Relaxed structures from a DFT study of these cases:
- the reaction Zr* + Hacnac(g) → Zr(acnac)* + H* (on O) (acnac = 4-iminopent-2-en-2-olate) at a top Zr atom (originally bonded to 6 O) on bare monoclinic ZrO2(-111)
- a top Zr atom (originally bonded to 6 O) carrying 1 acnac (the surface has 1 H on its O atoms; acnac = 4-iminopent-2-en-2-olate) on bare monoclinic ZrO2(-111)

They can include metastable forms and reference structures, such as a clean host or a free molecule. Learned potentials proposed many of the starting structures, and made any amorphous part.

A slab (C5H9NO73Zr36), relaxed in r2SCAN+rVV10 with the first 36 atoms held:
124
Lattice="11.9703 0 0 -4.9808 11.1149 0 0 0 27.5" pbc="T T F"
O 8.003 3.232 6
O 2.352 6.937 6
O -3.298 10.642 6
O 10.682 0.442 6.446
O 5.031 4.147 6.446
O -0.619 7.852 6.446
O 4.436 0.532 6.537
O -1.214 4.237 6.537
O 5.106 7.942 6.537
O 8.232 0.659 6.926
Zr 9.528 2.347 6.899
O 2.582 4.364 6.926
Zr 3.877 6.052 6.899
O -3.069 8.069 6.926
Zr -1.773 9.757 6.899
O 1.8 2.027 7.142
O 8.12 5.732 7.142
O 2.47 9.437 7.142
Zr 3.832 2.599 7.155
Zr -1.819 6.304 7.155
Zr 4.501 10.009 7.155
Zr 6.307 0.128 7.431
Zr 0.589 0.353 7.428
Zr 0.657 3.833 7.431
Zr 6.909 4.058 7.428
Zr 6.976 7.538 7.431
Zr 1.258 7.763 7.428
O 5.876 2.143 7.948
O 0.226 5.848 7.948
O 6.546 9.553 7.948
O -0.562 2.257 8.149
O 5.758 5.962 8.149
O 0.108 9.667 8.149
O 8.593 3.098 8.498
O 2.943 6.803 8.498
O -2.708 10.508 8.498
O 3.773 2.957 9.128
O -1.881 6.634 9.139
O 4.442 10.378 9.14
O 6.696 0.203 9.511
O 1.035 3.918 9.517
O 7.365 7.621 9.51
O 0.246 0.314 9.742
O 6.559 4.008 9.735
O 0.917 7.714 9.734
Zr -0.109 5.768 10.048
Zr 6.203 9.489 10.043
Zr 5.558 2.064 10.055
O 4.263 0.464 10.213
O 4.92 7.888 10.188
Zr -0.284 2.306 10.343
O -1.395 4.172 10.275
Zr 6.048 5.995 10.283
Zr 0.4 9.696 10.288
Zr 8.601 3.575 10.536
Zr 2.971 7.324 10.513
Zr -2.676 11.001 10.483
O 9.744 1.724 10.607
O 4.096 5.436 10.607
O -1.57 9.126 10.567
Zr 2.81 3.847 10.733
Zr -2.854 7.538 10.745
Zr 8.438 0.145 10.781
O 1.798 1.883 11.066
O 8.103 5.574 11.081
O 2.459 9.306 11.081
O 7.303 1.982 11.285
O 1.649 5.688 11.293
O -4.003 9.399 11.288
O 4.53 2.933 11.63
O -1.062 6.684 11.653
O 5.242 10.366 11.662
O 6.078 6.554 12.29
O 0.391 10.119 12.321
O -0.216 2.736 12.399
O -2.382 11.054 12.628
O 8.92 3.621 12.747
O 3.246 7.342 12.654
O 2.472 3.744 12.844
O -3.188 7.469 12.828
O 8.093 0.052 12.884
Zr 1.52 1.757 13.249
Zr 7.735 5.542 13.342
Zr 2.029 5.757 13.373
Zr 2.116 9.241 13.386
Zr -3.608 9.461 13.37
Zr 7.686 2.046 13.525
O 6.486 3.888 13.483
Zr 4.506 3.292 13.61
Zr -1.13 7.024 13.626
Zr 5.212 10.702 13.639
O 0.294 0.156 13.738
O 5.704 1.517 13.742
O 0.911 7.556 13.732
O 0.093 5.208 13.864
Zr 5.124 7.261 13.891
O 6.46 8.924 13.895
Zr -0.503 10.951 13.903
Zr -1.274 3.606 14.006
O 9.762 1.553 14.139
O 3.89 5.372 14.27
O -2.355 5.528 14.306
O -1.751 9.066 14.276
O 3.298 1.724 14.367
O 3.994 9.143 14.359
O 6.629 6.329 14.798
O 1.024 10.098 14.813
O 0.531 2.7 14.873
N 7.825 2.467 15.714
H 0.468 2.366 15.77
H 8.82 2.32 15.864
H 5.716 4.595 15.985
O 10.269 3.606 16.123
H 5.366 2.833 16.24
C 7.4 3.42 16.516
C 5.933 3.703 16.585
H -1.152 6.096 16.943
C 9.645 4.336 16.99
C 8.29 4.231 17.265
H 5.627 3.927 17.607
C -1.492 5.367 17.685
H 7.869 4.929 17.975
H -0.599 4.902 18.107
H -2.039 5.891 18.467

A slab (C5H9NO73Zr36), relaxed in r2SCAN+rVV10 with the first 36 atoms held:
124
Lattice="11.9703 0 0 -4.9808 11.1149 0 0 0 27.5" pbc="T T F"
O 8.003 3.232 6
O 2.352 6.937 6
O -3.298 10.642 6
O 10.682 0.442 6.446
O 5.031 4.147 6.446
O -0.619 7.852 6.446
O 4.436 0.532 6.537
O -1.214 4.237 6.537
O 5.106 7.942 6.537
O 8.232 0.659 6.926
Zr 9.528 2.347 6.899
O 2.582 4.364 6.926
Zr 3.877 6.052 6.899
O -3.069 8.069 6.926
Zr -1.773 9.757 6.899
O 1.8 2.027 7.142
O 8.12 5.732 7.142
O 2.47 9.437 7.142
Zr 3.832 2.599 7.155
Zr -1.819 6.304 7.155
Zr 4.501 10.009 7.155
Zr 6.307 0.128 7.431
Zr 0.589 0.353 7.428
Zr 0.657 3.833 7.431
Zr 6.909 4.058 7.428
Zr 6.976 7.538 7.431
Zr 1.258 7.763 7.428
O 5.876 2.143 7.948
O 0.226 5.848 7.948
O 6.546 9.553 7.948
O -0.562 2.257 8.149
O 5.758 5.962 8.149
O 0.108 9.667 8.149
O 8.593 3.098 8.498
O 2.943 6.803 8.498
O -2.708 10.508 8.498
O 3.767 2.944 9.133
O -1.879 6.638 9.137
O 4.432 10.371 9.146
O 6.696 0.197 9.516
O 1.039 3.913 9.511
O 7.359 7.621 9.512
O 0.248 0.315 9.73
O 6.554 4.005 9.737
O 0.923 7.715 9.734
Zr -0.112 5.762 10.045
Zr 6.19 9.494 10.041
Zr 5.572 2.059 10.065
O 4.264 0.466 10.236
O 4.927 7.881 10.223
Zr -0.29 2.302 10.31
O -1.398 4.174 10.259
Zr 6.052 5.991 10.292
Zr 0.398 9.692 10.285
Zr 8.587 3.567 10.541
Zr 2.972 7.315 10.515
Zr -2.678 11 10.482
O 9.746 1.721 10.59
O 4.089 5.432 10.595
O -1.576 9.128 10.566
Zr 2.81 3.841 10.736
Zr -2.862 7.533 10.744
Zr 8.428 0.164 10.816
O 1.784 1.877 11.086
O 8.1 5.575 11.081
O 2.461 9.305 11.101
O 7.302 1.975 11.302
O 1.65 5.68 11.295
O -4.009 9.409 11.283
O 4.545 2.958 11.635
O -1.054 6.689 11.645
O 5.241 10.378 11.664
O 6.066 6.467 12.326
O 0.378 10.078 12.32
O -0.216 2.777 12.358
O -2.398 11.062 12.632
O 8.918 3.619 12.691
O 3.253 7.337 12.654
O -3.199 7.473 12.817
O 8.092 0.048 12.929
O 2.462 3.728 12.857
Zr 1.5 1.771 13.264
Zr 7.75 5.518 13.39
Zr 2.038 5.741 13.378
Zr 2.132 9.216 13.364
Zr -3.616 9.458 13.363
Zr 4.521 3.269 13.611
O 6.51 3.849 13.629
Zr -1.107 7.062 13.607
Zr 5.203 10.674 13.642
O 5.692 1.488 13.713
Zr 7.739 2.06 13.712
O 0.932 7.539 13.737
O 0.306 0.159 13.799
Zr -1.308 3.61 13.876
O 0.127 5.17 13.888
Zr 5.131 7.224 13.918
O 6.449 8.908 13.859
Zr -0.521 10.949 13.87
O 9.863 1.53 14.068
O 3.903 5.357 14.273
O -2.289 5.574 14.255
O -1.76 9.065 14.267
O 3.274 1.73 14.365
O 3.979 9.114 14.386
O 6.669 6.349 14.827
O 0.983 10.052 14.816
O 0.335 2.66 14.96
O 8.724 3.417 15.291
H 0.029 1.881 15.438
H 6.907 0.203 15.555
N 7.442 1.072 15.701
C 8.856 3.442 16.591
H -1.369 4.684 16.761
H 9.073 5.543 16.843
C 7.699 1.297 16.954
C 9.58 4.628 17.155
C 8.383 2.457 17.414
H 1.817 10.546 17.534
C 7.248 0.31 17.994
H 9.632 4.579 18.24
H 8.531 2.567 18.48
H 8.093 0.002 18.614
H 6.52 0.778 18.661

A slab (C5H9NO73Zr36), relaxed in r2SCAN+rVV10 with the first 36 atoms held:
124
Lattice="11.9703 0 0 -4.9808 11.1149 0 0 0 27.5" pbc="T T F"
O 8.003 3.232 6
O 2.352 6.937 6
O -3.298 10.642 6
O 10.682 0.442 6.446
O 5.031 4.147 6.446
O -0.619 7.852 6.446
O 4.436 0.532 6.537
O -1.214 4.237 6.537
O 5.106 7.942 6.537
O 8.232 0.659 6.926
Zr 9.528 2.347 6.899
O 2.582 4.364 6.926
Zr 3.877 6.052 6.899
O -3.069 8.069 6.926
Zr -1.773 9.757 6.899
O 1.8 2.027 7.142
O 8.12 5.732 7.142
O 2.47 9.437 7.142
Zr 3.832 2.599 7.155
Zr -1.819 6.304 7.155
Zr 4.501 10.009 7.155
Zr 6.307 0.128 7.431
Zr 0.589 0.353 7.428
Zr 0.657 3.833 7.431
Zr 6.909 4.058 7.428
Zr 6.976 7.538 7.431
Zr 1.258 7.763 7.428
O 5.876 2.143 7.948
O 0.226 5.848 7.948
O 6.546 9.553 7.948
O -0.562 2.257 8.149
O 5.758 5.962 8.149
O 0.108 9.667 8.149
O 8.593 3.098 8.498
O 2.943 6.803 8.498
O -2.708 10.508 8.498
O 3.782 2.973 9.127
O -1.874 6.655 9.137
O 4.442 10.377 9.142
O 6.703 0.21 9.514
O 1.039 3.924 9.517
O 7.366 7.63 9.506
O 0.243 0.315 9.745
O 6.557 4.007 9.74
O 0.921 7.722 9.734
Zr -0.106 5.774 10.046
Zr 6.208 9.49 10.042
Zr 5.556 2.065 10.054
O 4.255 0.464 10.165
O -1.395 4.178 10.241
O 4.915 7.887 10.173
Zr 6.05 6 10.287
Zr 0.398 9.705 10.285
Zr -0.293 2.317 10.357
Zr 8.605 3.594 10.525
Zr 2.975 7.325 10.519
Zr -2.676 11.009 10.481
O 9.736 1.726 10.603
O 4.107 5.429 10.639
O -1.557 9.136 10.598
Zr 2.807 3.845 10.728
Zr -2.854 7.543 10.748
Zr 8.444 0.143 10.781
O 1.789 1.891 11.055
O 8.107 5.595 11.061
O 2.456 9.305 11.092
O 7.304 1.982 11.303
O 1.65 5.694 11.292
O -3.999 9.402 11.289
O 4.491 2.858 11.637
O -1.066 6.674 11.652
O 5.246 10.359 11.668
O 6.111 6.627 12.275
O 0.432 10.241 12.307
O -0.234 2.745 12.409
O -2.383 11.071 12.618
O 8.963 3.647 12.675
O 3.261 7.345 12.66
O 2.465 3.751 12.841
O -3.178 7.48 12.836
O 8.112 0.077 12.889
Zr 1.519 1.778 13.229
O 6.454 3.931 13.25
Zr 7.746 5.544 13.334
Zr 2.02 5.756 13.369
Zr 2.129 9.26 13.378
Zr -3.595 9.476 13.368
Zr 7.716 2.104 13.461
Zr 4.518 3.328 13.599
Zr -1.121 7.025 13.622
Zr 5.222 10.71 13.643
O 0.911 7.574 13.679
O 0.302 0.167 13.754
O 0.107 5.198 13.909
Zr 5.139 7.274 13.879
O 6.474 8.935 13.927
Zr -0.485 10.984 13.906
O 5.798 1.597 13.952
Zr -1.347 3.595 14.076
O 9.76 1.557 14.173
O 3.328 1.73 14.328
O 3.897 5.358 14.262
O -2.345 5.544 14.292
O -1.723 9.102 14.256
O 3.997 9.158 14.356
O 6.617 6.292 14.786
O 1.026 10.094 14.811
O 0.532 2.651 14.901
O 8.238 3.313 15.231
H 0.34 2.017 15.598
H 5.816 4.405 15.945
H 5.925 2.641 16.267
N -1.227 3.935 16.343
C 7.764 3.724 16.367
C 6.282 3.63 16.568
H -0.242 4.033 16.57
C 9.984 4.293 17.345
C 8.568 4.233 17.359
H 6 3.816 17.602
H 8.079 4.568 18.264
H -0.262 4.703 18.582
C -1.346 4.807 18.608
H -1.591 5.864 18.734
H -1.734 4.283 19.482

A slab (C5H9NO73Zr36), relaxed in r2SCAN+rVV10 with the first 36 atoms held:
124
Lattice="11.9703 0 0 -4.9808 11.1149 0 0 0 27.5" pbc="T T F"
O 8.003 3.232 6
O 2.352 6.937 6
O -3.298 10.642 6
O 10.682 0.442 6.446
O 5.031 4.147 6.446
O -0.619 7.852 6.446
O 4.436 0.532 6.537
O -1.214 4.237 6.537
O 5.106 7.942 6.537
O 8.232 0.659 6.926
Zr 9.528 2.347 6.899
O 2.582 4.364 6.926
Zr 3.877 6.052 6.899
O -3.069 8.069 6.926
Zr -1.773 9.757 6.899
O 1.8 2.027 7.142
O 8.12 5.732 7.142
O 2.47 9.437 7.142
Zr 3.832 2.599 7.155
Zr -1.819 6.304 7.155
Zr 4.501 10.009 7.155
Zr 6.307 0.128 7.431
Zr 0.589 0.353 7.428
Zr 0.657 3.833 7.431
Zr 6.909 4.058 7.428
Zr 6.976 7.538 7.431
Zr 1.258 7.763 7.428
O 5.876 2.143 7.948
O 0.226 5.848 7.948
O 6.546 9.553 7.948
O -0.562 2.257 8.149
O 5.758 5.962 8.149
O 0.108 9.667 8.149
O 8.593 3.098 8.498
O 2.943 6.803 8.498
O -2.708 10.508 8.498
O 3.774 2.97 9.122
O -1.875 6.658 9.139
O 4.44 10.385 9.147
O 6.699 0.202 9.511
O 1.039 3.918 9.507
O 7.365 7.626 9.513
O 0.246 0.31 9.731
O 6.553 4.011 9.742
O 0.925 7.726 9.735
Zr -0.115 5.768 10.043
Zr 6.192 9.495 10.047
Zr 5.57 2.06 10.059
O 4.253 0.463 10.18
O -1.401 4.177 10.226
O 4.922 7.885 10.187
Zr -0.289 2.303 10.289
Zr 6.058 5.999 10.304
Zr 0.396 9.703 10.283
Zr 8.585 3.582 10.545
Zr 2.977 7.33 10.511
Zr -2.672 10.999 10.482
O 9.757 1.728 10.61
O 4.104 5.436 10.639
O -1.564 9.126 10.601
Zr 2.807 3.849 10.719
Zr 8.434 0.174 10.808
Zr -2.864 7.525 10.761
O 1.78 1.879 11.068
O 8.107 5.587 11.081
O 2.464 9.32 11.097
O 7.299 1.977 11.291
O 1.653 5.698 11.281
O -4.004 9.399 11.294
O 4.484 2.886 11.616
O -1.062 6.659 11.661
O 5.236 10.363 11.682
O -0.19 2.848 12.334
O 6.115 6.591 12.311
O 0.424 10.204 12.302
O 3.283 7.373 12.65
O -2.364 11.066 12.631
O 8.946 3.631 12.671
O 2.463 3.76 12.839
O 8.129 0.106 12.927
O -3.186 7.47 12.853
Zr 1.53 1.775 13.242
O 6.442 3.915 13.323
Zr 2.152 9.259 13.344
Zr 7.761 5.508 13.424
Zr 2.051 5.778 13.355
Zr -3.609 9.467 13.362
O 0.282 0.2 13.639
Zr 4.504 3.321 13.575
Zr -1.095 7.064 13.62
O 0.929 7.592 13.633
Zr 7.701 2.116 13.668
Zr 5.212 10.749 13.656
O 5.689 1.562 13.801
Zr -1.259 3.59 13.843
Zr 5.153 7.282 13.898
Zr -0.505 10.979 13.879
O 0.187 5.224 14
O 6.471 8.971 13.955
O 9.862 1.655 14.135
O 3.901 5.382 14.26
O -2.243 5.526 14.258
O -1.738 9.085 14.262
O 3.263 1.759 14.362
O 3.992 9.171 14.369
O 6.64 6.338 14.831
O 1.004 10.066 14.803
O 0.42 2.66 14.924
O 8.177 3.652 15.207
H 0.951 3.285 15.427
H 7.096 0.143 15.534
N 7.579 1.045 15.642
C 8.415 3.689 16.495
H -2.33 5.429 16.701
H 7.92 5.734 16.755
C 7.898 1.306 16.872
C 8.696 5.037 17.082
C 8.378 2.575 17.295
H 2.305 10.459 17.51
C 7.707 0.256 17.932
H 8.733 4.991 18.168
H 8.594 2.705 18.347
H 8.669 0.021 18.396
H 7.053 0.624 18.725
